Relaxed structures from a DFT study of an O vacancy near the interface of amorphous Al2O3 on amorphous SiO2

They can include metastable forms and reference structures, such as a clean host or a free molecule. Learned potentials proposed many of the starting structures, and made any amorphous part.

A periodic cell (Al52O147Si35, charge -1, net moment 1 μB), relaxed in r2SCAN:
234
Lattice="11 0 0 0 11 0 0 0 24.3453" pbc="T T T"
Al 2.626 2.864 0.033
Al 2.003 9.143 -0.001
Al 5.48 1.015 0.147
O 1.06 2.072 0.156
O 3.071 6.136 0.336
Si 7.085 7.539 0.253
O 3.92 8.955 0.268
O 4.287 2.271 0.408
Si 8.827 5.257 0.352
Al 5.925 4.918 0.577
Al 10.604 2.964 0.667
O 2.33 10.773 0.728
Al 0.605 0.49 0.91
O 9.791 1.42 0.953
O 7.597 4.415 1.073
O 6.027 6.637 1.147
Al 9.867 7.786 1.241
O 8.118 8.373 1.24
O 9.453 6.071 1.641
O 1.795 8.27 1.577
Al 3.76 10.19 1.64
O 2.67 3.546 1.69
O 5.149 0.268 1.751
Al 2.39 6.596 1.856
Al 4.234 2.937 2.143
O 5.398 4.212 2.085
Al 8.528 1.275 2.205
O 10.944 3.644 2.259
O 10.501 8.542 2.634
O 7.541 10.887 2.644
O 0.543 10.997 2.644
O 1.19 5.656 2.764
Al 7.459 9.162 2.847
O 7.111 2.32 2.911
Al 7.086 4.171 2.929
Al 10.353 5.204 2.908
Al 5.419 6.917 2.868
O 5.832 8.583 2.891
Al 1.205 9.342 2.941
Al 1.591 3.807 3.042
O 3.67 6.635 3.187
O 3.056 9.966 3.221
Al 5.995 0.897 3.265
O 9.589 1.608 3.539
O 4.442 2.048 3.647
O 8.754 4.247 3.719
O 6.424 5.746 3.828
O 1.616 2.186 3.9
Al 0.203 1.173 4.006
O 8.396 8.544 4.185
O 2.788 4.196 4.334
O 10.064 6.254 4.254
Al 10.181 8.007 4.385
O 0.925 8.68 4.574
Al 3.125 5.838 4.749
Al 3.88 10.414 4.723
O 5.605 10.948 4.726
Al 8.895 2.58 4.881
Al 3.126 2.439 4.963
Al 9.014 5.228 5.335
O 0.015 0.151 5.523
O 10.55 2.86 5.511
O 2.875 0.614 5.571
O 8.225 1.089 5.608
Al 6.21 6.062 5.634
O 3.523 8.901 5.618
O 4.51 5.624 5.801
Al 7.936 8.232 5.906
O 8.056 3.754 6.003
O 2.042 6.608 6.046
O 6.067 7.812 6.038
Al 1.859 8.373 5.997
O 7.912 6.389 6.054
O 9.855 8.052 6.186
Al 6.629 0.245 6.316
Al 9.374 10.948 6.271
O 7.981 9.888 6.538
Al 1.478 0.2 6.568
O 10.239 5.331 6.643
O 3.455 3.044 6.666
Al 4.746 8.633 6.834
Al 10.853 3.747 6.948
O 6.219 1.721 7.123
Al 6.817 3.316 7.194
O 5.579 10.095 7.225
Al 4.468 4.487 7.269
O 1.599 9.574 7.372
Al 9.871 6.848 7.57
O 1.399 4.163 7.656
Al 1.837 5.858 7.698
O 1.298 1.465 7.77
O 9.829 0.085 8.01
Al 2.517 2.849 8.274
O 3.499 5.766 8.295
O 10.01 3.005 8.357
O 0.51 6.868 8.393
O 8.903 8.17 8.525
O 3.991 8.758 8.485
Al 10.757 1.445 8.691
O 8.801 5.748 8.746
Al 5.686 9.638 8.95
O 7.33 3.442 8.983
Al 2.43 9.397 9.003
Al 8.884 9.864 8.986
O 4.119 3.544 9.082
Al 8.951 4.081 9.331
O 7.274 10.424 9.308
Al 7.848 7.095 9.408
O 6.261 7.923 9.597
O 5.013 0.08 9.758
Al 5.768 3.617 9.815
O 1.792 2.689 9.967
O 2.422 10.822 10.046
Al 3.661 5.289 10.12
O 1.743 5.406 10.244
Al 0.689 6.838 10.174
O 1.882 8.192 10.284
O 10.905 0.96 10.364
O 5.54 5.238 10.424
Al 6.64 0.632 10.511
O 9.548 9.842 10.617
Al 1.661 1.204 10.943
O 9.796 4.088 10.878
O 8.289 1.151 10.988
O 5.918 2.368 11.097
O 7.793 6.681 11.114
O 3.984 6.861 11.081
Si 9.627 0.303 11.245
Al 5.854 6.929 11.161
O 10.344 7.181 11.167
Al 4.036 10.754 11.16
Al 1.47 3.921 11.32
Si 2.901 7.944 11.611
O 3.273 4.069 11.73
O 3.633 9.282 11.963
O 5.81 10.87 11.964
O 3.158 0.973 12.113
Si 9.072 7.003 12.12
O 7.595 3.942 12.232
O 0.962 2.275 12.304
Si 9.181 4.218 12.379
Si 6.434 2.925 12.588
O 0.866 4.862 12.683
O 6.034 7.72 12.748
O 10.146 0.489 12.775
O 1.972 7.3 12.751
O 9.268 5.685 13.038
O 8.607 8.195 13.113
Si 10.752 1.897 13.35
O 5.311 3.83 13.328
Si 3.702 3.979 13.306
O 9.703 3.096 13.393
Si 6.115 0.199 13.514
O 6.853 1.658 13.517
Si 1.636 5.928 13.576
Si 3.285 1.074 13.752
Si 7.105 8.356 13.761
O 3.153 2.649 14.089
O 3.073 5.272 14.065
O 6.931 9.962 14.116
O 4.685 0.438 14.241
O 2.146 0.174 14.447
O 0.702 6.387 14.796
O 0.117 1.661 14.902
O 7.06 7.656 15.23
Si 1.076 0.57 15.594
O 0.282 10.28 16.103
Si 0.031 6.456 16.237
O 9.866 5.35 16.488
O 10.372 7.914 16.498
O 1.857 1.222 16.827
Si 6.907 7.767 16.827
O 1.203 6.215 17.313
O 5.444 7.23 17.263
O 7.145 9.346 17.275
Si 10.735 9.291 17.252
O 7.841 6.651 17.545
O 8.157 1.133 17.605
O 1.832 3.668 17.674
Si 8.897 5.463 17.792
O 3.246 8.28 17.914
O 8.268 3.951 18.032
O 9.496 9.95 18.025
Si 1.981 2.138 18.127
Si 8.002 10.52 18.05
Si 1.931 5.163 18.275
O 3.477 5.645 18.323
Si 4.263 7.078 18.325
O 0.781 9.018 18.434
Si 8.097 2.44 18.634
O 3.435 1.903 18.808
O 9.799 6.048 19.021
Si 2.265 8.959 18.998
O 0.89 1.641 19.242
O 2.757 10.443 19.323
O 6.661 2.218 19.384
O 7.362 10.652 19.54
O 1.144 5.104 19.701
O 9.201 2.271 19.838
Si 3.472 0.737 19.937
O 4.748 7.272 19.871
Si 6.484 0.833 20.234
O 4.961 0.369 20.299
Si 10.716 5.622 20.292
O 2.334 8.042 20.328
Si 0.974 1.365 20.855
O 9.722 4.577 21.017
Si 3.686 7.544 21.091
O 2.562 1.24 21.205
Si 9.684 3.007 21.216
O 0.231 0.043 21.401
O 0.074 6.637 21.465
O 0.203 2.574 21.581
O 6.88 1.048 21.755
O 3.41 6.247 21.973
O 4.309 8.745 21.969
O 10.094 8.873 22.09
O 8.717 2.655 22.456
Si 0.12 7.728 22.632
Si 10.373 10.361 22.599
O 8.978 0.081 22.895
Si 7.949 1.311 22.914
O 1.608 8.296 22.905
O 2.61 4.039 23.148
Si 3.514 5.356 23.323
Si 4.92 9.277 23.341
O 5.068 10.85 23.319
O 5.083 4.92 23.47
O 6.345 8.518 23.597
O 7.968 6.375 23.843
O 0.169 10.249 24.039
O 9.919 4.285 24.11
O 10.551 7.312 24.086
O 7.158 1.482 24.317

A periodic cell (Al52O147Si35), relaxed in r2SCAN:
234
Lattice="11 0 0 0 11 0 0 0 24.3453" pbc="T T T"
Al 2.136 9.031 0.004
O 4.153 2.358 0.115
Al 2.474 2.893 0.061
O 0.901 2.074 0.164
Si 7.058 7.525 0.214
O 3.977 9.114 0.259
Si 8.8 5.302 0.395
O 3.139 6.208 0.414
Al 5.821 4.851 0.542
O 2.15 10.719 0.652
Al 10.489 2.957 0.78
Al 0.433 0.474 0.88
O 7.527 4.501 1.058
O 5.968 6.616 1.073
O 9.686 1.447 1.213
Al 9.836 7.827 1.169
O 8.075 8.411 1.188
Al 3.695 10.444 1.538
O 1.819 8.229 1.568
O 4.933 0.705 1.71
O 9.451 6.134 1.668
O 2.63 3.186 1.841
Al 2.344 6.56 1.901
O 5.322 4.042 2.004
Al 4.289 2.599 2.073
O 10.857 3.571 2.404
Al 8.537 1.332 2.537
O 0.484 0.006 2.643
O 10.516 8.565 2.56
O 1.169 5.555 2.712
Al 5.323 6.959 2.743
O 5.8 8.6 2.8
Al 7.415 9.201 2.775
Al 1.209 9.353 2.85
O 7.48 10.943 2.8
O 7.14 2.419 2.874
Al 7.06 4.225 2.87
Al 10.259 5.187 2.971
Al 1.538 3.729 3.117
O 2.996 10.065 3.104
O 3.615 6.651 3.235
Al 6.151 1.177 3.748
O 8.635 4.521 3.661
O 6.262 5.78 3.709
O 4.488 2.1 3.833
O 9.47 1.467 4.046
O 8.41 8.411 4.016
Al 0.169 1.037 4.061
O 1.487 2.17 4.157
Al 10.233 7.971 4.255
O 2.708 4.187 4.419
O 10.251 6.227 4.404
O 0.998 8.593 4.463
Al 3.801 10.417 4.604
O 5.503 10.716 4.64
Al 3.151 5.801 4.781
Al 3.114 2.467 5.033
O 7.094 1.467 5.348
Al 9.122 5.073 5.382
Al 6.193 6.134 5.455
O 3.561 8.914 5.54
O 0.191 10.944 5.519
O 2.973 0.611 5.621
Al 8.769 2.3 5.561
O 10.253 3.486 5.575
Al 7.9 8.187 5.694
O 4.563 5.567 5.82
O 7.907 6.382 5.878
Al 1.92 8.385 5.907
O 6.069 7.872 5.974
Al 6.619 10.946 6.029
O 2.107 6.638 6.09
O 9.921 8.354 6.126
O 7.93 3.815 6.191
O 8.028 9.917 6.158
Al 9.693 10.457 6.472
Al 1.579 0.203 6.592
O 3.497 3.042 6.745
Al 4.77 8.736 6.78
O 9.351 1.201 6.864
O 10.074 5.569 6.972
Al 10.733 3.963 7.171
O 1.709 9.539 7.319
O 5.684 10.161 7.259
Al 4.485 4.516 7.361
Al 10.117 7.204 7.486
Al 7.044 4.236 7.615
O 1.195 1.483 7.72
O 1.384 4.255 7.656
Al 1.903 5.923 7.76
O 10.128 10.378 8.212
Al 2.417 2.874 8.266
O 3.555 5.812 8.335
Al 10.449 1.268 8.375
O 0.641 7.059 8.414
O 4.054 8.807 8.432
O 9.992 3.043 8.511
O 8.897 7.912 8.601
O 8.085 5.255 8.751
O 7.136 3.038 9.048
Al 2.469 9.397 8.974
Al 5.751 9.586 8.988
O 4.085 3.558 9.113
Al 8.971 9.584 9.282
Al 7.702 6.849 9.356
O 7.37 10.287 9.37
Al 8.759 3.737 9.56
O 6.23 7.843 9.569
O 5.11 0.106 9.72
Al 5.654 3.504 9.948
O 2.471 10.871 9.934
O 1.807 2.744 9.952
O 10.847 0.956 10.201
Al 3.677 5.288 10.158
O 1.753 5.44 10.208
Al 0.744 6.896 10.229
O 1.942 8.239 10.297
Al 6.705 0.61 10.526
O 5.56 5.182 10.479
Al 1.583 1.227 10.815
O 8.332 1.246 10.866
O 9.519 9.831 10.896
O 9.679 4.123 10.971
O 7.805 6.69 11.101
O 4.014 6.861 11.091
O 10.338 7.203 11.143
Al 4.054 10.826 11.1
Si 9.657 0.386 11.231
Al 5.868 6.887 11.222
O 5.861 2.331 11.254
Al 1.48 3.941 11.316
Si 2.966 7.981 11.617
O 3.283 4.106 11.744
O 3.723 9.322 11.882
O 5.865 10.854 11.949
O 3.086 0.975 12.043
Si 9.065 7.053 12.12
O 0.914 2.337 12.219
O 7.546 3.944 12.378
Si 9.127 4.277 12.488
O 0.87 4.944 12.636
Si 6.395 2.907 12.726
O 2.018 7.348 12.742
O 10.126 0.628 12.757
O 6.032 7.66 12.801
O 9.247 5.762 13.075
O 8.575 8.228 13.116
Si 3.66 3.976 13.34
Si 10.77 2 13.356
O 5.261 3.804 13.448
Si 6.085 0.17 13.524
O 9.73 3.199 13.493
O 6.853 1.616 13.596
Si 1.638 5.978 13.575
Si 3.209 1.054 13.687
Si 7.089 8.333 13.818
O 3.058 2.627 14.04
O 3.042 5.276 14.086
O 4.62 0.436 14.158
O 6.853 9.928 14.16
O 2.079 0.132 14.37
O 0.705 6.467 14.774
O 0.185 1.741 14.885
O 7.071 7.652 15.29
Si 1.073 0.583 15.566
O 0.173 10.381 16.109
Si 0.069 6.482 16.24
O 9.864 5.417 16.435
O 10.466 7.951 16.551
O 1.958 1.198 16.75
Si 6.915 7.768 16.896
O 1.233 6.114 17.281
O 5.475 7.164 17.331
O 7.124 9.353 17.343
Si 10.741 9.356 17.285
O 8.236 1.118 17.589
O 7.898 6.694 17.603
O 1.648 3.566 17.765
Si 8.932 5.473 17.767
O 8.297 3.961 17.918
O 3.167 8.034 17.85
Si 1.904 2.023 18.122
O 9.478 9.9 18.11
Si 8.005 10.534 18.101
Si 1.925 5.074 18.285
O 3.507 5.461 18.283
Si 4.248 6.92 18.326
O 0.862 9.185 18.412
Si 8.116 2.472 18.555
O 3.32 1.913 18.901
Si 2.351 8.935 18.9
O 9.846 5.96 19.023
O 3.128 10.329 19.024
O 0.808 1.29 19.106
O 6.617 2.284 19.171
O 7.332 10.764 19.572
O 1.219 5.168 19.745
O 9.166 2.37 19.814
Si 3.469 0.632 19.887
O 4.661 7.173 19.89
Si 6.454 1.007 20.171
Si 10.769 5.636 20.319
O 2.33 8.165 20.322
O 4.957 0.517 20.394
Si 0.858 1.148 20.745
O 2.402 0.793 21.117
O 9.84 4.585 21.126
Si 3.632 7.58 21.097
Si 9.824 2.997 21.175
O 0.387 2.583 21.298
O 10.855 0.1 21.437
O 0.087 6.747 21.416
O 6.881 1.516 21.614
O 4.29 8.789 21.959
O 3.282 6.348 22.05
O 9.907 8.846 22.141
O 9.072 2.483 22.508
Si 0.059 7.801 22.615
Si 10.035 10.363 22.639
Si 7.892 1.429 22.846
O 1.515 8.469 22.877
O 8.555 10.96 22.858
O 2.389 4.192 23.303
Si 4.98 9.331 23.289
O 5.252 10.882 23.278
O 4.992 4.927 23.42
Si 3.434 5.409 23.363
O 6.331 8.473 23.53
O 8.006 6.415 23.831
O 10.596 7.293 24.078
O 10.759 10.33 24.093
O 7.066 1.786 24.181
O 9.874 4.286 24.213
Al 5.444 1.207 24.334

A periodic cell (Al52O147Si35, charge -2), relaxed in r2SCAN:
234
Lattice="11 0 0 0 11 0 0 0 24.3453" pbc="T T T"
Al 2.205 9.015 0.026
O 0.861 2.072 0.136
O 4.011 9.287 0.221
Si 7.078 7.51 0.304
O 3.237 6.386 0.404
Si 8.836 5.308 0.452
Al 5.886 4.856 0.612
O 2.069 10.692 0.693
Al 10.501 2.982 0.785
Al 0.399 0.49 0.9
O 7.591 4.493 1.145
O 9.645 1.512 1.241
O 6.05 6.581 1.203
Al 9.896 7.854 1.181
O 8.152 8.454 1.155
O 4.784 0.966 1.509
Al 3.663 10.591 1.517
O 1.94 8.261 1.609
O 2.747 3.061 1.731
O 9.54 6.156 1.68
Al 2.485 6.614 1.943
O 5.349 3.985 1.998
Al 4.351 2.598 2.275
O 10.955 3.59 2.381
O 10.643 8.579 2.536
Al 8.547 1.407 2.599
O 5.889 8.676 2.622
O 0.484 0.049 2.667
O 1.311 5.539 2.665
Al 7.487 9.291 2.722
O 7.475 0.031 2.809
Al 5.471 7.034 2.937
Al 1.302 9.417 2.85
O 7.169 2.482 3.037
Al 1.657 3.698 3.026
Al 7.138 4.278 2.97
Al 10.382 5.213 2.978
O 3.089 10.152 3.123
O 3.726 6.679 3.283
O 8.765 4.553 3.652
O 6.325 5.712 3.801
Al 6.233 1.23 3.936
O 8.546 8.496 3.909
O 4.564 2.081 3.952
Al 0.19 1.063 4.102
O 9.49 1.497 4.088
O 1.537 2.175 4.134
O 2.835 4.142 4.319
Al 10.352 8.011 4.259
O 10.382 6.257 4.397
O 1.119 8.633 4.451
Al 3.875 10.325 4.697
O 5.557 10.726 4.664
Al 3.22 5.761 4.777
Al 3.122 2.431 5.079
O 6.062 7.947 5.33
Al 9.177 5.104 5.378
O 7.126 1.433 5.504
Al 7.857 8.209 5.502
O 0.224 10.957 5.528
O 2.998 0.572 5.64
Al 8.794 2.295 5.636
O 10.268 3.464 5.621
Al 6.244 6.164 5.638
O 3.646 8.83 5.627
O 4.589 5.491 5.828
O 8.023 6.471 5.788
Al 1.989 8.353 5.929
O 2.12 6.583 6.051
O 10.067 8.405 6.108
O 8.08 9.875 6.104
Al 6.641 10.859 6.096
O 7.925 3.853 6.165
Al 9.746 10.381 6.485
Al 1.605 0.169 6.618
O 3.436 3.027 6.763
Al 4.975 8.361 6.811
O 9.386 1.151 6.882
O 10.089 5.573 6.966
Al 10.702 3.959 7.22
O 5.721 9.954 7.225
O 1.696 9.51 7.321
Al 4.48 4.472 7.382
Al 10.07 7.225 7.467
Al 7.005 4.183 7.623
O 1.349 4.23 7.689
Al 1.877 5.897 7.716
O 1.196 1.438 7.756
O 10.111 10.332 8.246
Al 2.38 2.853 8.308
O 3.5 5.748 8.347
Al 10.437 1.222 8.397
O 0.63 7.042 8.382
O 9.969 3.007 8.528
O 4.021 8.78 8.468
O 8.833 7.889 8.578
O 8.064 5.2 8.73
Al 2.456 9.357 8.971
Al 5.675 9.556 8.98
O 7.149 2.958 9.081
Al 7.404 6.856 9.068
O 3.987 3.493 9.164
Al 8.893 9.541 9.274
O 7.327 10.336 9.307
Al 8.735 3.74 9.56
O 5.049 0.117 9.68
O 6.153 7.987 9.805
Al 5.618 3.475 9.88
O 1.716 2.717 9.983
O 2.411 10.836 9.952
O 10.786 0.919 10.238
Al 3.625 5.248 10.165
Al 0.704 6.872 10.185
O 1.698 5.412 10.25
O 1.902 8.205 10.31
O 5.504 5.149 10.439
Al 6.655 0.609 10.472
Al 1.524 1.191 10.83
O 8.262 1.204 10.947
O 9.438 9.793 10.898
O 9.686 4.049 10.982
O 7.744 6.616 10.956
O 3.969 6.8 11.13
O 10.304 7.159 11.101
Al 4.003 10.791 11.068
O 5.789 2.317 11.226
Al 5.853 6.863 11.223
Si 9.586 0.338 11.254
Al 1.407 3.92 11.336
Si 2.934 7.944 11.615
O 3.216 4.065 11.768
O 3.678 9.295 11.888
O 5.806 10.832 11.906
O 3.042 0.937 12.049
Si 8.969 6.995 11.982
O 0.869 2.299 12.258
O 7.509 3.89 12.346
Si 9.083 4.239 12.472
Si 6.34 2.873 12.684
O 0.824 4.908 12.689
O 10.076 0.583 12.784
O 2 7.33 12.773
O 5.991 7.538 12.859
O 9.168 5.742 13.008
O 8.518 8.178 13.015
Si 3.623 3.941 13.345
Si 10.706 1.967 13.366
O 5.228 3.78 13.438
Si 6.038 0.125 13.476
O 9.674 3.176 13.511
O 6.782 1.583 13.575
Si 1.616 5.958 13.582
Si 3.181 1.015 13.682
Si 7.075 8.281 13.778
O 4.581 0.366 14.149
O 3.048 2.584 14.062
O 3.007 5.235 14.113
O 6.816 9.881 14.107
O 2.046 0.117 14.402
O 0.704 6.472 14.797
O 0.12 1.717 14.905
O 7.125 7.656 15.289
Si 1.046 0.596 15.583
O 0.177 10.393 16.181
Si 0.074 6.5 16.254
O 9.87 5.433 16.453
O 10.465 7.964 16.588
O 1.929 1.249 16.754
Si 6.933 7.785 16.881
O 1.234 6.149 17.307
O 5.483 7.19 17.315
O 7.142 9.372 17.332
Si 10.744 9.358 17.339
O 8.28 1.128 17.601
O 7.898 6.715 17.625
O 1.623 3.604 17.804
Si 8.935 5.494 17.778
O 8.288 3.985 17.905
O 3.177 8.051 17.862
Si 1.863 2.052 18.136
Si 8.011 10.547 18.108
O 9.478 9.895 18.169
Si 1.928 5.111 18.31
O 3.515 5.485 18.296
Si 4.268 6.942 18.328
Si 8.116 2.496 18.544
O 0.861 9.167 18.471
O 3.273 1.936 18.924
Si 2.367 8.94 18.926
O 9.846 5.971 19.038
O 3.131 10.346 19.01
O 0.757 1.309 19.1
O 6.594 2.293 19.096
O 7.291 10.786 19.554
O 9.147 2.441 19.819
O 1.233 5.226 19.774
Si 3.434 0.646 19.898
O 4.707 7.196 19.883
Si 6.423 1.045 20.137
Si 10.778 5.693 20.341
O 2.387 8.172 20.346
O 4.927 0.564 20.397
Si 0.806 1.161 20.744
O 2.338 0.755 21.099
Si 3.701 7.598 21.118
Si 9.817 3.049 21.189
O 9.866 4.639 21.16
O 0.38 2.615 21.286
O 10.768 0.156 21.44
O 0.081 6.845 21.395
O 6.889 1.622 21.533
O 4.342 8.826 21.959
O 3.382 6.357 22.067
O 9.874 8.906 22.16
O 9.05 2.536 22.505
Si 0.058 7.883 22.62
Si 9.955 10.428 22.664
Si 7.823 1.523 22.829
O 8.478 0.045 22.861
O 1.515 8.55 22.884
O 5.567 10.829 23.241
Si 5.072 9.346 23.291
O 2.311 4.348 23.442
Si 3.462 5.46 23.432
O 4.987 4.879 23.523
O 6.3 8.336 23.555
O 3.852 2.07 23.687
O 8.017 6.397 23.893
Al 5.3 1.308 24.085
O 6.925 1.977 24.081
O 10.625 7.335 24.068
O 10.66 10.393 24.111
O 9.892 4.306 24.214
Al 2.459 2.841 24.265

A periodic cell (Al52O147Si35, charge +1, net moment 1 μB), relaxed in r2SCAN:
234
Lattice="11 0 0 0 11 0 0 0 24.3453" pbc="T T T"
Al 5.49 1.202 0.011
Al 2.176 9.014 0.005
Al 2.503 2.883 0.064
O 0.935 2.062 0.171
O 4.178 2.332 0.15
Si 7.099 7.518 0.201
O 4.015 9.1 0.262
Si 8.835 5.294 0.407
Al 5.858 4.85 0.542
O 3.207 6.171 0.454
O 2.183 10.707 0.65
Al 10.528 2.951 0.789
Al 0.466 0.459 0.874
O 7.558 4.497 1.069
O 6.014 6.614 1.074
O 9.724 1.443 1.218
Al 9.881 7.815 1.15
O 8.122 8.412 1.164
Al 3.73 10.438 1.528
O 1.874 8.208 1.573
O 4.986 0.691 1.747
O 9.479 6.132 1.686
O 2.646 3.186 1.85
Al 2.393 6.544 1.926
O 5.342 4.048 2.005
Al 4.304 2.612 2.076
O 10.885 3.568 2.421
Al 8.549 1.347 2.514
O 10.573 8.517 2.553
O 0.508 10.988 2.642
O 1.2 5.553 2.73
Al 5.364 6.953 2.742
Al 7.462 9.21 2.729
O 5.857 8.588 2.808
Al 1.239 9.329 2.843
O 7.502 10.95 2.776
O 7.147 2.42 2.865
Al 7.071 4.223 2.871
Al 10.297 5.187 2.982
Al 1.566 3.742 3.124
O 3.015 10.049 3.089
O 3.665 6.637 3.283
Al 6.142 1.14 3.673
O 8.659 4.514 3.655
O 6.254 5.758 3.729
O 4.485 2.087 3.832
Al 0.167 1.032 4.034
O 9.479 1.498 4.034
O 8.482 8.47 3.978
O 1.465 2.19 4.191
Al 10.266 7.943 4.25
O 2.766 4.17 4.432
O 10.315 6.185 4.475
O 1.015 8.574 4.473
Al 3.811 10.398 4.582
O 5.508 10.695 4.608
Al 3.273 5.754 4.825
Al 3.108 2.44 5.021
O 7.082 1.462 5.313
Al 9.084 5.071 5.36
Al 8.728 2.287 5.532
Al 6.25 6.154 5.474
O 3.562 8.905 5.534
O 0.176 10.924 5.489
O 2.981 0.595 5.601
Al 7.895 8.215 5.618
O 10.152 3.522 5.689
O 7.967 6.445 5.693
O 4.683 5.448 5.929
O 6.07 7.89 5.95
Al 1.938 8.338 5.904
Al 6.608 10.95 5.99
O 7.791 3.841 6.131
O 2.179 6.593 6.1
O 9.914 8.349 6.135
O 8.005 9.913 6.144
Al 9.684 10.405 6.428
Al 1.579 0.158 6.533
O 9.335 1.163 6.825
O 3.386 3.014 6.787
Al 4.777 8.754 6.763
O 9.739 5.505 7.25
O 5.655 10.206 7.237
Al 10.559 3.963 7.313
O 1.682 9.518 7.298
Al 4.385 4.412 7.441
Al 9.991 7.202 7.512
Al 7.111 4.248 7.638
O 1.171 1.408 7.697
O 1.244 4.249 7.675
Al 1.854 5.897 7.754
O 6.833 5.882 8.05
Al 2.255 2.826 8.215
O 10.09 10.337 8.201
Al 10.456 1.158 8.303
O 3.489 5.754 8.361
O 0.576 7.042 8.351
O 4.021 8.853 8.399
O 9.955 2.879 8.597
O 8.744 7.954 8.579
Al 2.434 9.414 8.95
Al 5.665 9.716 8.974
O 4.215 3.575 9.13
O 7.317 3.421 9.202
Al 7.366 7.014 9.215
Al 8.863 9.615 9.249
O 7.319 10.453 9.309
O 5.045 0.205 9.732
O 6.096 8.114 9.763
O 1.796 2.755 9.936
O 2.452 10.876 9.94
Al 8.874 3.026 9.968
Al 5.724 3.657 10.031
O 10.879 0.905 10.201
Al 3.625 5.306 10.204
O 1.683 5.454 10.206
Al 0.688 6.914 10.173
O 1.873 8.269 10.266
Al 6.643 0.662 10.521
O 5.49 5.273 10.599
O 8.409 1.403 10.69
Al 1.607 1.243 10.828
O 7.728 6.657 10.93
O 9.348 9.895 10.889
O 9.831 4.009 11.032
O 10.257 7.247 11.025
O 3.917 6.905 11.101
Al 4.01 10.835 11.104
Si 9.677 0.403 11.212
O 5.947 2.353 11.214
Al 1.402 3.962 11.31
Al 5.772 6.977 11.27
Si 2.872 8.024 11.615
O 3.234 4.111 11.716
O 3.657 9.349 11.9
O 5.891 10.863 11.939
O 3.096 1.02 12.039
Si 8.965 7.069 11.969
O 0.89 2.321 12.228
O 7.648 3.869 12.313
Si 9.212 4.298 12.521
O 9.995 0.718 12.746
Si 6.439 2.916 12.725
O 0.839 4.949 12.658
O 1.913 7.386 12.726
O 5.983 7.642 12.865
O 9.203 5.819 12.972
O 8.495 8.239 12.983
Si 3.663 4.011 13.304
Si 10.758 2.02 13.397
O 5.28 3.828 13.368
Si 6.097 0.171 13.524
O 6.887 1.614 13.572
O 9.784 3.273 13.598
Si 1.614 6.002 13.575
Si 3.219 1.093 13.69
Si 7.082 8.327 13.825
O 3.079 2.67 14.03
O 3.058 5.329 14.024
O 4.638 0.477 14.138
O 6.847 9.926 14.163
O 2.1 0.155 14.358
O 0.707 6.457 14.797
O 0.17 1.681 14.899
O 7.144 7.657 15.294
Si 1.099 0.554 15.585
O 0.23 10.329 16.111
Si 0.086 6.463 16.273
O 9.884 5.393 16.448
O 10.479 7.928 16.585
O 1.983 1.193 16.749
Si 6.956 7.762 16.909
O 1.266 6.093 17.289
O 5.507 7.163 17.321
Si 10.773 9.333 17.311
O 7.165 9.346 17.351
O 8.257 1.112 17.6
O 7.926 6.68 17.615
O 1.689 3.549 17.771
Si 8.955 5.453 17.786
O 8.313 3.947 17.933
O 3.197 8.018 17.855
Si 1.937 2.007 18.136
O 9.517 9.907 18.119
Si 8.037 10.529 18.118
Si 1.967 5.056 18.294
O 3.548 5.448 18.281
Si 4.286 6.909 18.328
O 0.893 9.163 18.435
Si 8.138 2.461 18.575
O 3.355 1.889 18.907
Si 2.387 8.915 18.912
O 9.88 5.938 19.032
O 3.162 10.31 19.029
O 0.84 1.27 19.112
O 6.642 2.27 19.196
O 7.366 10.752 19.589
O 9.195 2.358 19.828
O 1.259 5.148 19.753
Si 3.502 0.611 19.898
O 4.701 7.159 19.893
Si 6.484 0.991 20.193
Si 10.809 5.617 20.325
O 2.37 8.144 20.331
O 4.987 0.496 20.413
Si 0.887 1.124 20.754
O 2.432 0.77 21.124
O 9.884 4.571 21.142
Si 3.678 7.571 21.104
Si 9.859 2.982 21.187
O 0.42 2.558 21.308
O 0.129 6.739 21.408
O 10.888 0.075 21.452
O 6.908 1.499 21.639
O 4.327 8.795 21.955
O 3.332 6.355 22.081
O 9.93 8.821 22.162
O 9.107 2.472 22.523
Si 0.096 7.781 22.615
Si 10.063 10.339 22.651
Si 7.93 1.417 22.862
O 1.546 8.459 22.881
O 8.588 10.946 22.877
O 2.428 4.187 23.313
Si 5.016 9.325 23.288
O 5.284 10.877 23.308
O 5.034 4.901 23.419
Si 3.481 5.397 23.378
O 6.366 8.462 23.52
O 8.047 6.401 23.832
O 10.645 7.251 24.077
O 10.782 10.301 24.111
O 7.112 1.775 24.206
O 9.912 4.281 24.229
